Relaxed point defects in SrAuO2 (C2/m)

Each is one defect in a periodic cell, named by the atoms that it adds and removes. Nearby atoms may have rearranged, and its site needn't be the most stable one. Unless it was free, the lattice is the bulk crystal's, which may come from another functional.

One interstitial Co atom (Au12CoO24Sr12, charge -2, atomic moments summing to 1 μB), loosely relaxed in r2SCAN:
49
Lattice="3.5463 4.9273 7.2498 -3.5463 4.9273 -7.2498 -7.0854 0 7.2407" pbc="T T T"
Au -3.574 4.901 -5.415
Sr -1.779 7.352 -3.629
O -5.18 4.903 -3.011
Au -7.02 4.897 -2.072
O -3.556 2.874 -1.838
Au -3.575 4.904 -1.798
O -3.556 6.934 -1.84
O -8.729 4.895 -0.933
O -1.922 4.904 -0.606
Sr -5.347 2.527 -0.038
Sr -5.346 7.297 -0.039
Sr -1.761 2.561 0.072
Sr -1.763 7.251 0.067
O -5.936 4.914 0.195
Au -7.379 4.903 1.558
O -3.581 2.859 1.739
O -3.58 6.955 1.743
O -0.009 1.994 1.795
Au -3.628 4.907 1.79
O -0.013 7.807 1.796
Au 0.275 4.898 2.019
O -8.926 4.898 2.879
O -1.272 4.899 3.304
Sr -5.368 2.555 3.528
Sr -5.364 7.258 3.53
Sr -1.865 2.375 3.552
Sr -1.865 7.43 3.551
Sr 1.765 7.376 3.623
O -5.835 4.908 4.236
O 1.98 4.903 4.334
Co -1.359 4.906 5.099
Au -3.73 4.898 5.211
O -3.632 2.865 5.329
O -3.629 6.931 5.334
O -7.025 1.995 5.4
Au -7.386 4.905 5.44
O -7.03 7.811 5.403
Au 0.788 4.908 5.981
O -1.126 4.911 6.873
Sr -5.286 2.417 7.168
Sr -5.29 7.379 7.17
O -5.303 4.9 7.905
O 1.689 4.907 8.207
O -3.568 2.892 9.011
Au -3.548 4.903 8.976
O -3.569 6.916 9.011
Au -0.058 4.908 9.325
O -1.916 4.904 10.178
Au -3.382 4.902 12.599

One interstitial Co atom (Au12CoO24Sr12, atomic moments summing to 2.9 μB), loosely relaxed in r2SCAN:
49
Lattice="3.5463 4.9273 7.2498 -3.5463 4.9273 -7.2498 -7.0854 0 7.2407" pbc="T T T"
Au -3.527 4.902 -5.497
O -5.409 4.786 -2.696
O -3.63 6.886 -1.852
O -3.57 2.833 -1.799
Au -3.621 4.861 -1.742
Au -7.128 4.97 -1.62
O -1.921 4.923 -0.636
O -8.884 5.009 -0.612
Sr -1.741 2.472 -0.037
Sr -5.307 7.289 0.019
Sr -1.787 7.385 0.003
O -5.176 4.82 0.682
Au -7.007 4.889 1.586
O 0.064 1.992 1.713
O -3.508 2.824 1.754
O -3.532 6.851 1.832
O -0.052 7.82 1.837
Au -3.524 4.83 1.864
Au -0.007 4.886 2.005
O -8.785 4.908 2.605
O -1.777 4.769 3.055
Sr -1.822 1.976 3.417
Sr -8.824 2.545 3.592
Sr -5.309 2.565 3.569
Sr -8.843 7.307 3.589
Sr -5.396 7.373 3.605
Sr -1.846 7.446 3.619
O -5.944 4.951 4.042
Co -1.738 4.446 4.91
O -3.267 3.154 5.186
Au -7.433 4.946 5.344
O -6.964 2.058 5.398
Au -3.975 5.143 5.371
O -3.69 7.171 5.446
Au 0.649 4.92 5.457
O -7.054 7.883 5.474
O -1.03 4.8 6.59
Sr -5.284 2.567 7.204
Sr -1.778 7.206 7.211
Sr -5.335 7.434 7.29
O -5.413 4.966 8.12
O 1.712 4.927 8.151
O -3.574 2.92 9.015
Au -3.566 4.935 9.023
O -3.54 6.944 9.063
Au -0.065 4.851 9.151
O -1.84 4.928 10.097
O -4.944 4.957 11.38
Au -3.385 4.97 12.656

One interstitial Co atom (Au12CoO24Sr12, charge +2, atomic moments summing to 2.9 μB), loosely relaxed in r2SCAN:
49
Lattice="3.5463 4.9273 7.2498 -3.5463 4.9273 -7.2498 -7.0854 0 7.2407" pbc="T T T"
Au -3.519 4.895 -5.493
O -5.449 4.785 -2.613
O -3.644 6.889 -1.852
O -3.582 2.839 -1.788
Au -3.626 4.864 -1.735
Au -7.153 4.936 -1.541
O -1.898 4.919 -0.685
O -8.899 4.983 -0.556
Sr -1.74 2.478 -0.035
Sr -5.291 7.259 0.031
Sr -1.782 7.365 0.005
O -5.193 4.842 0.826
O 0.059 1.984 1.724
O -3.509 2.835 1.79
Au -7.007 4.898 1.757
O -0.053 7.816 1.841
Au -3.515 4.835 1.914
O -3.528 6.845 1.868
Au 0.032 4.885 1.983
O -8.808 4.907 2.697
O -1.725 4.759 3.054
Sr -1.798 1.927 3.405
Sr -5.323 2.449 3.545
Sr -8.836 2.523 3.599
Sr -8.848 7.322 3.591
Sr -5.405 7.504 3.566
Sr -1.824 7.503 3.592
O -5.815 4.988 4.143
Co -1.786 4.48 4.882
O -3.258 3.168 5.134
Au -4.008 5.109 5.289
O -6.962 2.046 5.396
Au 0.623 4.911 5.411
Au -7.372 4.953 5.378
O -3.769 7.092 5.402
O -7.061 7.875 5.468
O -1.112 4.851 6.491
Sr -5.324 2.539 7.24
Sr -1.773 7.313 7.235
Sr -5.377 7.414 7.302
O 1.757 4.919 8.068
O -5.401 4.957 8.071
O -3.565 2.926 8.969
Au -3.564 4.943 8.965
Au -0.032 4.861 9.027
O -3.548 6.953 9.027
O -1.802 4.95 9.979
O -4.933 4.945 11.394
Au -3.384 4.957 12.67
